Relaxed structures: I4/mmm In(101) on P63/mmc Co(0001)

7 cells of In(101) on 13 of Co(0001), with [3-1-3] along [7-5-20]; the film is strained by +1.6% and +1.0% in the plane and −2.1% along its normal. The learned potential PET-MAD placed the film on the substrate, for up to three pairs of terminations. DFT then relaxed up to 6 Å on each side of the interface, with the rest of the substrate held and the rest of the film rigid, and the same atoms of each slab alone.

The interface (Co78In35), relaxed in r2SCAN+rVV10:
113
Lattice="-2.4663 8.5434 0 -6.1656 -6.4075 0 0 0 35.84" pbc="T T F"
Co -6.166 -4.984 6.616
Co -4.933 -2.848 6.616
Co -6.166 -0.712 6.616
Co -3.699 -0.712 6.616
Co -1.233 -0.712 6.616
Co -7.399 1.424 6.616
Co -4.933 1.424 6.616
Co -2.466 1.424 6.616
Co -6.166 3.56 6.616
Co -3.699 3.56 6.616
Co -1.233 3.56 6.616
Co -4.933 5.696 6.616
Co -2.466 5.696 6.616
Co -6.166 -3.56 8.618
Co -3.699 -3.56 8.618
Co -7.399 -1.424 8.618
Co -4.933 -1.424 8.618
Co -2.466 -1.424 8.618
Co -6.166 0.712 8.618
Co -3.699 0.712 8.618
Co -1.233 0.712 8.618
Co -7.399 2.848 8.618
Co -4.933 2.848 8.618
Co -2.466 2.848 8.618
Co -3.699 4.984 8.618
Co -2.466 7.12 8.618
Co -6.166 -4.984 10.619
Co -4.933 -2.848 10.619
Co -6.166 -0.712 10.619
Co -3.699 -0.712 10.619
Co -1.233 -0.712 10.619
Co -7.399 1.424 10.619
Co -4.933 1.424 10.619
Co -2.466 1.424 10.619
Co -6.166 3.56 10.619
Co -3.699 3.56 10.619
Co -1.233 3.56 10.619
Co -4.933 5.696 10.619
Co -2.466 5.696 10.619
Co -6.168 -3.557 12.577
Co -3.699 -3.556 12.582
Co -7.402 -1.415 12.578
Co -4.932 -1.418 12.578
Co -2.47 -1.422 12.578
Co -6.165 0.714 12.577
Co -3.703 0.716 12.578
Co -1.23 0.717 12.574
Co -7.402 2.855 12.577
Co -4.93 2.852 12.578
Co -2.467 2.855 12.584
Co -3.7 4.988 12.581
Co -2.469 7.123 12.582
Co -4.931 -2.847 14.62
Co -6.162 -0.727 14.641
Co -3.687 -0.712 14.644
Co -1.242 -0.711 14.624
Co -7.388 1.417 14.616
Co -4.935 1.427 14.641
Co -2.462 1.414 14.617
Co -6.159 3.541 14.628
Co -1.217 3.565 14.627
Co -6.159 -4.988 14.656
Co -3.698 3.56 14.653
Co -4.92 5.689 14.652
Co -2.467 5.684 14.651
Co -3.729 -3.586 16.514
Co -2.425 2.833 16.514
Co -2.471 7.159 16.513
Co -6.156 -3.547 16.592
Co -7.406 -1.419 16.602
Co -4.891 -1.413 16.568
Co -2.455 -1.441 16.605
Co -6.174 0.672 16.562
Co -3.721 0.743 16.566
Co -1.251 0.708 16.581
Co -7.381 2.825 16.584
Co -4.924 2.856 16.607
Co -3.699 4.976 16.651
In -6.183 -4.996 18.901
In -3.042 -3.087 18.929
In -6.07 -1.933 18.893
In -2.756 -0.009 18.896
In -6.055 1.895 18.908
In -3.244 3.2 18.927
In -2.424 6.281 18.914
In -4.234 -1.483 21.423
In -1.154 -0.034 21.517
In -7.007 0.314 21.487
In -4.07 1.757 21.479
In -1.108 3.305 21.478
In -6.812 3.741 21.466
In -3.84 5.186 21.559
In -5.322 -3.04 24.154
In -2.327 -1.515 24.154
In -5.145 0.316 24.154
In -2.151 1.842 24.154
In -7.964 2.147 24.154
In -4.969 3.673 24.154
In -1.974 5.198 24.154
In -6.36 -4.691 26.722
In -3.365 -3.165 26.722
In -6.184 -1.335 26.722
In -3.189 0.191 26.722
In -6.007 2.022 26.722
In -3.013 3.547 26.722
In -2.837 6.904 26.722
In -4.24 -1.45 29.396
In -1.245 0.075 29.396
In -7.058 0.38 29.396
In -4.064 1.906 29.396
In -1.069 3.431 29.396
In -6.882 3.737 29.396
In -3.888 5.262 29.396

The strained slab of I4/mmm In(101) alone (In35), relaxed in r2SCAN+rVV10:
35
Lattice="-2.4663 8.5434 0 -6.1656 -6.4075 0 0 0 24" pbc="T T F"
In -6.503 -5.013 6.712
In -3.508 -3.489 6.714
In -6.328 -1.657 6.713
In -3.333 -0.133 6.714
In -6.15 1.699 6.713
In -3.156 3.224 6.714
In -2.98 6.581 6.713
In -4.302 -1.567 9.37
In -1.307 -0.041 9.37
In -7.12 0.264 9.37
In -4.125 1.79 9.37
In -1.131 3.316 9.37
In -6.945 3.62 9.37
In -3.949 5.146 9.37
In -5.307 -3.116 11.988
In -2.312 -1.591 11.988
In -5.13 0.24 11.988
In -2.136 1.766 11.988
In -7.949 2.071 11.988
In -4.954 3.597 11.988
In -1.96 5.122 11.988
In -6.345 -4.767 14.556
In -3.35 -3.241 14.556
In -6.169 -1.411 14.556
In -3.174 0.115 14.556
In -5.993 1.946 14.556
In -2.998 3.471 14.556
In -2.822 6.828 14.556
In -4.225 -1.526 17.23
In -1.23 -0.001 17.23
In -7.044 0.304 17.23
In -4.049 1.83 17.23
In -1.054 3.355 17.23
In -6.867 3.661 17.23
In -3.873 5.186 17.23
